Relaxed structures from a DFT study of these cases:
- tetrakis(dimethylamido)hafnium adsorbed on a full inhibitor layer of acetic acid (bound by AcOH → C2H3O2* + ½ H2; 6.8 per nm²) on bare Co(0001)
- the reaction Hf(NMe2)4 → C8H23HfN4* + H* (by C-H scission; Hf(NMe2)4 = tetrakis(dimethylamido)hafnium) at a full inhibitor layer of acetic acid (bound by AcOH → C2H3O2* + ½ H2; 6.8 per nm²) on bare Co(0001)
- the reaction [C2H3O2]* + Hf(NMe2)4 → NMe2* + [C2H3O2]Hf(NMe2)3* (Hf(NMe2)4 = tetrakis(dimethylamido)hafnium) at a full inhibitor layer of acetic acid (bound by AcOH → C2H3O2* + ½ H2; 6.8 per nm²) on bare Co(0001)
- the reaction Hf(NMe2)4 → Hf(NMe2)3* + NMe2* (Hf(NMe2)4 = tetrakis(dimethylamido)hafnium) at a full inhibitor layer of acetic acid (bound by AcOH → C2H3O2* + ½ H2; 6.8 per nm²) on bare Co(0001)
- tetrakis(dimethylamido)hafnium adsorbed on a full inhibitor layer of acetic acid (bound by AcOH → C2H3O2* + ½ H2; 6.8 per nm²), less one molecule per cell, on bare Co(0001)
- the reaction Hf(NMe2)4 → Hf(NMe2)3* + NMe2* (Hf(NMe2)4 = tetrakis(dimethylamido)hafnium) at a full inhibitor layer of acetic acid (bound by AcOH → C2H3O2* + ½ H2; 6.8 per nm²), less one molecule per cell, on bare Co(0001)
- the reaction Hf(NMe2)4 → C8H23HfN4* + H* (by C-H scission; Hf(NMe2)4 = tetrakis(dimethylamido)hafnium) at a full inhibitor layer of acetic acid (bound by AcOH → C2H3O2* + ½ H2; 6.8 per nm²), less one molecule per cell, on bare Co(0001)
- the reaction [C2H3O2]* + Hf(NMe2)4 → NMe2* + [C2H3O2]Hf(NMe2)3* (Hf(NMe2)4 = tetrakis(dimethylamido)hafnium) at a full inhibitor layer of acetic acid (bound by AcOH → C2H3O2* + ½ H2; 6.8 per nm²), less one molecule per cell, on bare Co(0001)

They can include metastable forms and reference structures, such as a clean host or a free molecule. Learned potentials proposed many of the starting structures, and made any amorphous part.

A slab (C28Co112H54HfN4O20, net moment 202.1 μB), relaxed in r2SCAN+rVV10 with the first 56 atoms held:
219
Lattice="13.0347 0 0 -6.5174 11.2884 0 0 0 30" pbc="T T F"
Co 3.724 0.537 6
Co 10.242 0.537 6
Co -0.466 1.344 6
Co 6.052 1.344 6
Co 1.862 2.15 6
Co 8.38 2.15 6
Co 4.19 2.957 6
Co 10.707 2.957 6
Co 0 3.763 6
Co 6.517 3.763 6
Co 2.328 4.569 6
Co 8.845 4.569 6
Co -1.862 5.375 6
Co 4.655 5.375 6
Co 0.465 6.182 6
Co 6.983 6.182 6
Co -3.724 6.988 6
Co 2.793 6.988 6
Co -1.397 7.794 6
Co 5.121 7.794 6
Co 0.931 8.601 6
Co 7.448 8.601 6
Co -3.259 9.407 6
Co 3.259 9.407 6
Co -0.931 10.213 6
Co 5.586 10.213 6
Co -5.121 11.02 6
Co 1.397 11.02 6
Co 5.121 0.269 8.001
Co 11.638 0.269 8.001
Co 0.931 1.075 8.001
Co 7.448 1.075 8.001
Co 3.259 1.881 8.001
Co 9.776 1.881 8.001
Co -0.931 2.688 8.001
Co 5.586 2.688 8.001
Co 1.397 3.494 8.001
Co 7.914 3.494 8.001
Co 3.724 4.3 8.001
Co 10.242 4.3 8.001
Co -0.465 5.107 8.001
Co 6.052 5.107 8.001
Co 1.862 5.913 8.001
Co 8.38 5.913 8.001
Co -2.328 6.719 8.001
Co 4.19 6.719 8.001
Co 0 7.526 8.001
Co 6.517 7.526 8.001
Co -4.19 8.332 8.001
Co 2.328 8.332 8.001
Co -1.862 9.138 8.001
Co 4.655 9.138 8.001
Co 0.466 9.945 8.001
Co 6.983 9.945 8.001
Co -3.724 10.751 8.001
Co 2.793 10.751 8.001
Co 10.257 0.549 10.012
Co 1.895 2.146 10.036
Co -0.005 3.757 10.014
Co 2.357 4.571 10.023
Co 0.476 6.202 10.029
Co 7.02 6.179 10.03
Co 2.813 6.979 10.029
Co 3.281 9.408 10.002
Co 1.37 11.035 10.047
Co 3.746 0.554 10.111
Co -0.475 1.354 10.054
Co 6.055 1.352 10.112
Co 8.374 2.167 10.054
Co 4.209 2.959 10.081
Co 10.729 2.998 10.071
Co 6.536 3.764 10.066
Co 8.868 4.579 10.112
Co -1.881 5.403 10.082
Co 4.66 5.372 10.088
Co -3.704 7.011 10.123
Co -1.391 7.794 10.108
Co 5.112 7.801 10.053
Co 0.914 8.612 10.054
Co 7.476 8.635 10.057
Co -3.236 9.419 10.065
Co -0.934 10.232 10.082
Co 5.602 10.216 10.098
Co -5.113 11.006 10.063
Co 2.807 10.719 11.85
Co 0.917 1.086 11.895
Co 9.802 1.897 11.897
Co 1.399 3.518 11.906
Co -0.455 5.103 11.914
Co 6.532 7.574 11.867
Co 2.356 8.31 11.884
Co 11.568 0.323 12.009
Co 7.539 1.065 12.034
Co -0.868 2.696 12.038
Co 5.589 2.706 12.034
Co 7.923 3.498 12.039
Co 3.698 4.277 12.022
Co 6.071 5.141 11.961
Co 1.87 5.888 11.953
Co 8.371 5.938 12.039
Co 0.037 7.492 12.028
Co 4.639 9.143 12.028
Co -1.836 9.152 12.012
Co 0.524 9.916 12.021
Co -3.73 10.754 12.008
Co 5.168 0.292 12.087
Co 3.185 1.891 12.071
Co 10.283 4.292 12.096
Co -2.297 6.719 12.128
Co 4.272 6.716 12.09
Co -4.23 8.367 12.05
Co 6.914 10.019 12.11
H 0.931 4.811 12.918
O 2.594 7.093 13.547
O 5.336 5.988 13.763
O 10.993 0.706 13.946
O -1.706 9.112 13.926
O 1.118 9.903 13.943
O -3.838 10.837 13.934
O 8.056 0.81 13.981
O -0.586 2.396 14.044
O 5.579 2.67 13.985
O 8.051 3.451 13.99
O 3.693 4.509 14.047
O 8.137 6.067 14.001
O -4.567 8.271 14.002
O 4.636 9.047 14.026
O 5.302 0.458 14.072
O 2.712 1.782 14.054
O 10.195 4.072 14.092
O 0.46 7.272 14.128
O 6.58 10.158 14.104
O -2.172 6.942 14.168
C 1.661 7.251 14.425
H -0.523 4.791 14.481
C 4.618 5.211 14.491
C 1.453 10.969 14.527
C 2.641 0.624 14.565
C 11.688 1.548 14.578
C 5.486 1.583 14.604
C 9.091 3.746 14.615
C 8.257 7.177 14.576
C -1.858 8.081 14.614
C 5.61 9.566 14.639
H 1.734 4.29 15.041
C -0.698 4.968 15.537
H 1.069 2.837 15.753
H -1.616 5.479 15.797
C 2.123 7.366 15.84
C 4.976 5.162 15.946
H 2.959 8.065 15.871
C 1.337 3.87 15.965
H 5.967 4.706 16.006
H 2.817 10.404 16.025
C 1.821 10.848 15.983
C 2.486 0.479 16.059
C 11.632 1.506 16.083
C 5.612 1.654 16.106
C 9.003 3.666 16.121
C 8.171 7.17 16.081
C -1.63 8.286 16.096
C 5.596 9.425 16.145
H 2.496 6.391 16.164
H -0.999 9.166 16.222
H 1.489 0.075 16.251
H -0.512 0.984 16.439
H 10.751 0.971 16.427
H 6.537 2.176 16.352
H 8.867 2.621 16.405
N 0.146 4.598 16.433
H 5.029 6.17 16.358
H 7.272 6.647 16.404
H 5.519 8.366 16.396
H -3.305 11.035 16.413
H 8.355 0.532 16.47
H 5.606 0.66 16.55
H 4.783 2.239 16.507
H -1.396 2.518 16.486
H 8.126 4.221 16.455
H 4.267 4.554 16.506
H 9.031 6.611 16.453
H -1.142 7.42 16.546
H 1.308 7.682 16.489
H 8.188 8.182 16.48
H 1.129 10.179 16.493
H 2.617 1.424 16.582
H 9.897 4.052 16.608
H -2.581 8.465 16.599
H 6.497 9.836 16.593
H 4.721 9.925 16.562
H 2.113 3.894 16.734
H -2.303 6.577 18.288
H 9.337 5.504 18.361
H 1.311 1.541 18.516
H -0.324 2.193 18.487
H 2.534 7.598 18.453
Hf -0.004 4.894 18.601
H 2.613 5.852 18.661
H 0.401 8.767 18.802
C -2.799 5.818 18.904
C 0.583 2.12 19.1
N 0.722 6.704 19.091
C 2.176 6.77 19.076
H 9.594 3.231 19.23
N -1.92 4.688 19.159
N 1.092 3.44 19.439
H -0.95 7.892 19.539
C 0.137 7.962 19.502
H 3.123 2.893 19.617
C 10.418 3.619 19.844
H -3.118 6.302 19.838
H 0.324 1.542 19.998
H 11.095 2.795 20.07
H 2.585 6.902 20.088
C 2.32 3.371 20.197
H 2.654 4.367 20.486
H 0.492 8.26 20.498
H 9.988 3.971 20.791
H 2.186 2.782 21.114

A slab (C20Co112H30O20, net moment 202.7 μB), relaxed in r2SCAN+rVV10 with the first 56 atoms held:
182
Lattice="13.0347 0 0 -6.5174 11.2884 0 0 0 25" pbc="T T F"
Co 3.724 0.537 6
Co 10.242 0.537 6
Co -0.466 1.344 6
Co 6.052 1.344 6
Co 1.862 2.15 6
Co 8.38 2.15 6
Co 4.19 2.957 6
Co 10.707 2.957 6
Co 0 3.763 6
Co 6.517 3.763 6
Co 2.328 4.569 6
Co 8.845 4.569 6
Co -1.862 5.375 6
Co 4.655 5.375 6
Co 0.465 6.182 6
Co 6.983 6.182 6
Co -3.724 6.988 6
Co 2.793 6.988 6
Co -1.397 7.794 6
Co 5.121 7.794 6
Co 0.931 8.601 6
Co 7.448 8.601 6
Co -3.259 9.407 6
Co 3.259 9.407 6
Co -0.931 10.213 6
Co 5.586 10.213 6
Co -5.121 11.02 6
Co 1.397 11.02 6
Co 5.121 0.269 8.001
Co 11.638 0.269 8.001
Co 0.931 1.075 8.001
Co 7.448 1.075 8.001
Co 3.259 1.881 8.001
Co 9.776 1.881 8.001
Co -0.931 2.688 8.001
Co 5.586 2.688 8.001
Co 1.397 3.494 8.001
Co 7.914 3.494 8.001
Co 3.724 4.3 8.001
Co 10.242 4.3 8.001
Co -0.465 5.107 8.001
Co 6.052 5.107 8.001
Co 1.862 5.913 8.001
Co 8.38 5.913 8.001
Co -2.328 6.719 8.001
Co 4.19 6.719 8.001
Co 0 7.526 8.001
Co 6.517 7.526 8.001
Co -4.19 8.332 8.001
Co 2.328 8.332 8.001
Co -1.862 9.138 8.001
Co 4.655 9.138 8.001
Co 0.466 9.945 8.001
Co 6.983 9.945 8.001
Co -3.724 10.751 8.001
Co 2.793 10.751 8.001
Co 10.271 0.549 10.027
Co 1.896 2.145 10.03
Co 10.724 2.994 10.047
Co 0 3.764 10.003
Co 2.357 4.573 10.013
Co 0.477 6.199 10.023
Co 7.01 6.177 10.036
Co 2.824 6.997 10.035
Co 3.281 9.411 10.016
Co 1.371 11.035 10.042
Co 3.747 0.548 10.107
Co -0.473 1.339 10.065
Co 6.053 1.351 10.108
Co 8.374 2.162 10.056
Co 4.212 2.962 10.074
Co 6.531 3.763 10.068
Co 8.861 4.577 10.105
Co -1.885 5.402 10.061
Co 4.658 5.378 10.1
Co -3.714 7.007 10.109
Co -1.39 7.8 10.107
Co 5.112 7.803 10.06
Co 0.919 8.608 10.062
Co 7.476 8.635 10.054
Co -3.233 9.416 10.074
Co -0.934 10.226 10.079
Co 5.604 10.213 10.102
Co -5.105 11.007 10.069
Co 0.934 1.095 11.907
Co 9.815 1.91 11.899
Co 1.403 3.537 11.882
Co -0.454 5.114 11.889
Co 1.88 5.9 11.904
Co 6.534 7.579 11.874
Co 2.343 8.342 11.937
Co 2.814 10.739 11.859
Co 7.542 1.055 12.035
Co -0.841 2.729 11.989
Co 5.588 2.698 12.036
Co 7.919 3.489 12.044
Co 3.676 4.276 12.02
Co 6.067 5.133 11.982
Co 8.356 5.929 12.035
Co 0.04 7.464 12.03
Co -4.226 8.358 12.048
Co -1.827 9.137 12.049
Co 4.643 9.161 12.03
Co 0.512 9.908 12.009
Co -3.716 10.743 12.029
Co 5.172 0.279 12.08
Co 11.579 0.353 12.093
Co 3.203 1.883 12.053
Co 10.278 4.283 12.069
Co -2.315 6.706 12.093
Co 4.273 6.733 12.12
Co 6.922 10.022 12.1
O 2.594 7.085 13.545
O 5.302 5.916 13.758
O 8.166 0.72 13.933
O -0.386 2.549 13.917
O 1.143 9.832 13.904
O 5.357 0.427 14.044
O 11.178 0.872 14.032
O 2.699 1.792 13.974
O 5.581 2.644 13.981
O 8.081 3.414 13.983
O 10.226 4.039 14.019
O 3.622 4.475 14.029
O 8.108 6.055 13.989
O -4.575 8.255 13.98
O -1.705 9.007 13.965
O 4.627 9.105 14.021
O -3.816 10.848 13.959
O -2.194 6.827 14.06
O 0.439 7.174 14.053
O 6.593 10.171 14.067
C 1.621 7.103 14.406
C 2.624 0.661 14.545
C 4.559 5.149 14.487
C 1.548 10.878 14.485
C 5.536 1.547 14.593
C 11.909 1.758 14.564
C 9.135 3.74 14.581
C 8.223 7.167 14.566
C -1.89 7.932 14.591
C 5.603 9.634 14.627
C 1.997 6.98 15.844
C 4.899 5.092 15.942
H 2.808 10.042 15.948
C 1.962 10.729 15.92
C 2.44 0.619 16.036
H 5.891 4.642 16.016
H 2.922 7.524 16.03
C 5.729 1.591 16.084
C 11.938 1.875 16.061
C 9.088 3.743 16.085
H 2.171 5.921 16.052
C 8.063 7.193 16.061
C -1.723 8.008 16.083
C 5.552 9.629 16.132
H 6.682 2.079 16.289
H -0.98 2.919 16.343
H 7.087 6.787 16.327
H -0.798 8.545 16.293
H -4.938 11.276 16.255
H 8.761 0.396 16.354
H -0.231 1.324 16.431
H 9.068 2.712 16.442
H 8.169 4.226 16.413
H 4.948 6.099 16.359
H 8.162 8.206 16.441
H 3.314 0.14 16.479
H 5.718 0.59 16.509
H 11.04 1.451 16.505
H 2.307 1.616 16.451
H 4.941 2.193 16.538
H 9.955 4.252 16.502
H 4.177 4.488 16.486
H 8.822 6.554 16.511
H -1.701 7.017 16.531
H 1.192 7.337 16.482
H -2.543 8.592 16.503
H 5.124 8.694 16.492
H 1.148 10.278 16.489
H 4.906 10.445 16.459
H 6.54 9.776 16.56

A slab (C26Co112H51HfN4O18, net moment 202.4 μB), relaxed in r2SCAN+rVV10 with the first 56 atoms held:
212
Lattice="13.0347 0 0 -6.5174 11.2884 0 0 0 30" pbc="T T F"
Co 3.724 0.537 6
Co 10.242 0.537 6
Co -0.466 1.344 6
Co 6.052 1.344 6
Co 1.862 2.15 6
Co 8.38 2.15 6
Co 4.19 2.957 6
Co 10.707 2.957 6
Co 0 3.763 6
Co 6.517 3.763 6
Co 2.328 4.569 6
Co 8.845 4.569 6
Co -1.862 5.375 6
Co 4.655 5.375 6
Co 0.465 6.182 6
Co 6.983 6.182 6
Co -3.724 6.988 6
Co 2.793 6.988 6
Co -1.397 7.794 6
Co 5.121 7.794 6
Co 0.931 8.601 6
Co 7.448 8.601 6
Co -3.259 9.407 6
Co 3.259 9.407 6
Co -0.931 10.213 6
Co 5.586 10.213 6
Co -5.121 11.02 6
Co 1.397 11.02 6
Co 5.121 0.269 8.001
Co 11.638 0.269 8.001
Co 0.931 1.075 8.001
Co 7.448 1.075 8.001
Co 3.259 1.881 8.001
Co 9.776 1.881 8.001
Co -0.931 2.688 8.001
Co 5.586 2.688 8.001
Co 1.397 3.494 8.001
Co 7.914 3.494 8.001
Co 3.724 4.3 8.001
Co 10.242 4.3 8.001
Co -0.465 5.107 8.001
Co 6.052 5.107 8.001
Co 1.862 5.913 8.001
Co 8.38 5.913 8.001
Co -2.328 6.719 8.001
Co 4.19 6.719 8.001
Co 0 7.526 8.001
Co 6.517 7.526 8.001
Co -4.19 8.332 8.001
Co 2.328 8.332 8.001
Co -1.862 9.138 8.001
Co 4.655 9.138 8.001
Co 0.466 9.945 8.001
Co 6.983 9.945 8.001
Co -3.724 10.751 8.001
Co 2.793 10.751 8.001
Co 8.415 2.148 10.023
Co 1.873 2.171 10.04
Co 6.521 3.754 10.023
Co 8.875 4.599 10.048
Co -1.849 5.373 10.034
Co 0.465 6.217 10.042
Co 7.001 6.178 10.014
Co 2.818 6.999 10.034
Co 7.486 8.615 10.038
Co 5.571 10.227 10.047
Co -5.101 11.039 10.033
Co 3.747 0.526 10.085
Co 10.249 0.556 10.094
Co 6.042 1.343 10.075
Co -0.475 1.368 10.054
Co 4.209 2.981 10.058
Co 10.716 2.974 10.113
Co 0.013 3.759 10.101
Co 2.341 4.554 10.069
Co 4.643 5.396 10.074
Co -3.729 7.016 10.079
Co -1.373 7.826 10.069
Co 5.108 7.808 10.055
Co 0.924 8.619 10.069
Co -3.245 9.422 10.081
Co 3.278 9.44 10.055
Co -0.915 10.228 10.109
Co 1.414 11.004 10.069
Co 0.944 1.087 11.93
Co 7.469 1.071 11.899
Co 3.295 1.889 11.947
Co 7.935 3.493 11.879
Co 6.065 5.115 11.899
Co 1.882 5.961 11.895
Co -2.328 6.728 11.9
Co 6.5 7.523 11.875
Co 2.346 8.348 11.907
Co 6.984 9.952 11.879
Co 11.693 0.291 12.025
Co 5.649 2.718 12.031
Co 3.756 4.3 12.046
Co -0.435 5.141 11.974
Co 8.344 5.901 12.022
Co -1.897 9.146 12.043
Co 4.698 9.117 12.048
Co -3.763 10.732 12.037
Co 5.107 0.302 12.096
Co 9.757 1.912 12.075
Co -0.94 2.672 12.056
Co 1.415 3.58 12.097
Co 10.256 4.364 12.053
Co 4.181 6.712 12.099
Co -0.001 7.53 12.071
Co -4.239 8.295 12.131
Co 0.492 9.967 12.082
Co 2.834 10.75 12.05
O 2.01 1.832 13.572
O 0.605 4.565 13.713
O 12.18 0.048 13.935
O 7.765 5.94 13.93
O 9.341 2.23 13.992
O 6.075 2.62 13.976
O 3.681 4.323 14.032
O 10.075 4.349 14.023
O -0.305 7.373 14.03
O 8.288 8.113 14.044
O -1.944 8.899 13.971
O 5.21 9.143 13.969
O 2.817 10.659 14.013
O 5.064 0.626 14.062
O -0.716 2.809 14.081
O 4.153 6.513 14.072
O 0.668 10.058 14.067
O -4.089 10.981 14.06
C 2.21 0.856 14.417
C -0.094 3.802 14.492
C 5.507 10.233 14.532
C 5.621 1.617 14.603
C 9.588 3.326 14.576
C 3.914 5.408 14.634
C 7.892 7.032 14.561
C -1.155 8.134 14.581
C 1.771 10.314 14.622
C 2.137 1.245 15.856
C -0.146 4.208 15.929
H 2.703 2.167 15.999
C 9.214 3.423 16.027
H -0.695 5.153 15.977
C 7.505 7.042 16.008
C 5.751 10.219 16.014
H 1.091 1.455 16.097
C 5.788 1.61 16.099
H 8.133 3.589 16.068
C 3.946 5.381 16.139
H 6.452 7.336 16.06
C -1.279 8.114 16.079
C 1.869 10.154 16.115
H 6.822 10.063 16.171
H 6.851 1.491 16.324
H 0.861 4.398 16.303
H -2.199 7.585 16.348
H 2.3 9.169 16.317
H 7.614 6.052 16.445
H -1.382 9.141 16.432
H 5.47 11.178 16.448
H 2.514 0.45 16.494
H 5.232 0.791 16.548
H 9.436 2.491 16.547
H 5.47 2.567 16.515
H -0.651 3.455 16.529
H 9.715 4.263 16.503
H 3.391 4.528 16.526
H 4.989 5.285 16.453
H 3.557 6.313 16.547
H -0.425 7.626 16.547
H 5.206 9.403 16.486
H 2.541 10.905 16.53
H 8.095 7.772 16.558
H 0.888 10.208 16.581
H -3.972 9.674 17.507
H 6.769 4.612 17.922
H -2.627 5.919 18.183
H 5.709 6.902 18.436
H 7.605 9.145 18.357
C -4.43 9.561 18.504
H -1.987 4.364 18.731
H -1.768 9.434 18.667
H -0.971 5.82 18.796
C -1.995 5.443 18.947
H -4.549 10.573 18.924
H 8.108 4.092 18.958
C 7.156 4.629 18.953
N 7.334 5.974 19.444
N -3.639 8.714 19.365
C 6.099 6.732 19.451
H 6.441 4.061 19.569
C -2.325 9.279 19.604
H 6.25 7.719 19.91
H 5.311 6.228 20.031
H -2.387 10.254 20.111
H -1.724 8.614 20.233
N -2.497 5.73 20.276
Hf 8.914 6.944 20.275
H -1.656 4.043 21.236
C -1.689 5.14 21.316
H -0.647 5.495 21.273
N 8.468 7.315 22.224
H -2.094 5.397 22.296
H 7.212 5.641 22.4
H -3.424 9.069 22.39
C 7.566 6.485 22.997
C -4.098 8.451 22.988
H 6.685 7.049 23.339
H -4.93 9.092 23.319
H 8.059 6.079 23.893
H -3.554 8.135 23.891

A slab (C26Co112H51HfN4O18, net moment 202.4 μB), relaxed in r2SCAN+rVV10 with the first 56 atoms held:
212
Lattice="13.0347 0 0 -6.5174 11.2884 0 0 0 30" pbc="T T F"
Co 3.724 0.537 6
Co 10.242 0.537 6
Co -0.466 1.344 6
Co 6.052 1.344 6
Co 1.862 2.15 6
Co 8.38 2.15 6
Co 4.19 2.957 6
Co 10.707 2.957 6
Co 0 3.763 6
Co 6.517 3.763 6
Co 2.328 4.569 6
Co 8.845 4.569 6
Co -1.862 5.375 6
Co 4.655 5.375 6
Co 0.465 6.182 6
Co 6.983 6.182 6
Co -3.724 6.988 6
Co 2.793 6.988 6
Co -1.397 7.794 6
Co 5.121 7.794 6
Co 0.931 8.601 6
Co 7.448 8.601 6
Co -3.259 9.407 6
Co 3.259 9.407 6
Co -0.931 10.213 6
Co 5.586 10.213 6
Co -5.121 11.02 6
Co 1.397 11.02 6
Co 5.121 0.269 8.001
Co 11.638 0.269 8.001
Co 0.931 1.075 8.001
Co 7.448 1.075 8.001
Co 3.259 1.881 8.001
Co 9.776 1.881 8.001
Co -0.931 2.688 8.001
Co 5.586 2.688 8.001
Co 1.397 3.494 8.001
Co 7.914 3.494 8.001
Co 3.724 4.3 8.001
Co 10.242 4.3 8.001
Co -0.465 5.107 8.001
Co 6.052 5.107 8.001
Co 1.862 5.913 8.001
Co 8.38 5.913 8.001
Co -2.328 6.719 8.001
Co 4.19 6.719 8.001
Co 0 7.526 8.001
Co 6.517 7.526 8.001
Co -4.19 8.332 8.001
Co 2.328 8.332 8.001
Co -1.862 9.138 8.001
Co 4.655 9.138 8.001
Co 0.466 9.945 8.001
Co 6.983 9.945 8.001
Co -3.724 10.751 8.001
Co 2.793 10.751 8.001
Co -0.469 1.375 10.021
Co 1.901 2.162 10.045
Co 8.41 2.163 10.031
Co 2.354 4.57 10.021
Co 2.813 7.011 10.033
Co 5.126 7.819 10.042
Co 7.466 8.622 10.031
Co 1.415 11.024 10.048
Co 3.74 0.557 10.117
Co 10.241 0.557 10.062
Co 6.038 1.354 10.075
Co 4.207 2.956 10.091
Co 10.707 2.976 10.13
Co -0.007 3.761 10.063
Co 6.512 3.768 10.051
Co 8.87 4.602 10.069
Co -1.856 5.37 10.057
Co 4.663 5.37 10.067
Co 0.462 6.194 10.054
Co 7.001 6.173 10.066
Co -3.723 6.993 10.054
Co -1.357 7.807 10.056
Co 0.95 8.601 10.08
Co -3.232 9.434 10.064
Co 3.277 9.423 10.089
Co -0.915 10.235 10.065
Co 5.599 10.205 10.09
Co -5.102 11.006 10.062
Co 11.635 0.301 11.939
Co 0.943 1.118 11.876
Co 7.465 1.116 11.894
Co 7.901 3.527 11.907
Co 1.406 3.559 11.941
Co 1.901 5.929 11.888
Co -2.33 6.73 11.934
Co 6.528 7.558 11.91
Co -0.913 2.658 12.038
Co 3.71 4.279 12.008
Co -0.437 5.12 12.002
Co 6.04 5.148 12.02
Co 4.254 6.738 11.969
Co 0.023 7.525 12.046
Co -4.17 8.331 11.964
Co 2.371 8.274 12.029
Co -1.861 9.126 11.997
Co 0.503 9.947 11.981
Co 2.772 10.733 12.029
Co -3.695 10.765 12.037
Co 5.174 0.245 12.083
Co 3.216 1.888 12.1
Co 9.754 1.883 12.075
Co 5.622 2.708 12.057
Co 10.255 4.333 12.097
Co 8.37 5.911 12.066
Co 4.644 9.151 12.061
Co 6.982 10.04 12.093
O 7.524 8.306 13.55
O 0.632 4.5 13.674
O -2.372 8.055 13.701
O 6.233 11.049 13.711
O 5.216 6.054 13.762
O 1.716 10.472 13.779
O 5.969 2.569 14.005
O 3.64 4.49 14.004
O 2.278 8.323 14.036
O -3.824 10.762 14.012
O 5.49 0.379 14.066
O 2.851 1.708 14.058
O 9.608 2.018 14.05
O -0.521 2.636 14.075
O 10.174 4.189 14.071
O 8.201 6.255 14.117
O -0.274 7.394 14.068
O 4.763 9.422 14.114
C 7.787 7.38 14.429
C 0.203 3.573 14.463
C 4.341 5.412 14.462
C -1.446 7.565 14.455
C 1.864 9.406 14.49
C 5.414 10.419 14.482
C 2.728 0.578 14.614
C 5.819 1.468 14.611
C 9.875 3.102 14.641
H -2.491 6.251 15.698
H 11.838 0.768 15.813
H 3.424 6.726 15.792
C -1.868 7.142 15.827
C 7.548 7.793 15.842
H 1.744 3.505 15.869
C 0.664 3.672 15.881
C 4.115 5.879 15.864
H 6.49 8.051 15.944
C 1.45 9.512 15.926
H 0.376 9.716 15.943
C 5.273 10.969 15.868
H -4.908 8.702 16.024
C 2.576 0.555 16.113
C 6.102 1.473 16.089
C 9.803 3.116 16.143
H 7.188 1.462 16.218
H 0.491 4.684 16.251
H 5.036 6.227 16.329
H -2.48 7.915 16.293
H 4.344 10.636 16.324
H 1.512 0.627 16.351
H 8.869 3.6 16.436
H -1.005 6.904 16.446
H 1.946 10.361 16.399
H 9.82 2.105 16.545
H 5.722 2.39 16.539
H 0.176 2.935 16.514
H 3.653 5.092 16.457
H 1.66 8.591 16.463
H 6.111 10.616 16.477
H -3.557 10.908 16.517
H 5.679 0.598 16.577
H 3.083 1.405 16.567
H 10.622 3.707 16.555
H 7.813 7.012 16.551
H 7.025 4.799 17.041
H 4.061 8.45 17.433
H 9.26 5.786 17.697
C 6.855 4.686 18.125
H 5.772 4.709 18.287
H 7.613 8.952 18.253
H 7.214 3.684 18.406
H 3.095 6.317 18.446
H 5.228 9.35 18.412
C 4.362 8.685 18.465
C 8.951 5.673 18.747
N 7.511 5.72 18.897
H 3.538 9.259 18.921
H -3.925 9.482 19.024
H 9.362 4.714 19.097
C -5.018 9.439 19.149
N 4.674 7.497 19.226
H -5.39 10.476 19.151
H -3.612 6.473 19.324
C 3.509 6.656 19.406
H 2.703 7.188 19.936
H 3.758 5.767 19.993
Hf 6.495 7.056 20.051
N 7.633 8.716 20.343
C -4.866 9.316 21.543
H -3.766 9.347 21.524
H 7.242 4.354 21.639
H -5.216 10.351 21.672
N 6.163 6.134 21.822
H 4.952 7.792 22.29
C 6.59 4.86 22.352
H 7.866 8.743 22.422
H 5.734 4.2 22.561
C 5.277 6.84 22.728
H 4.37 6.259 22.952
H 7.143 4.978 23.296
H 5.767 7.07 23.685
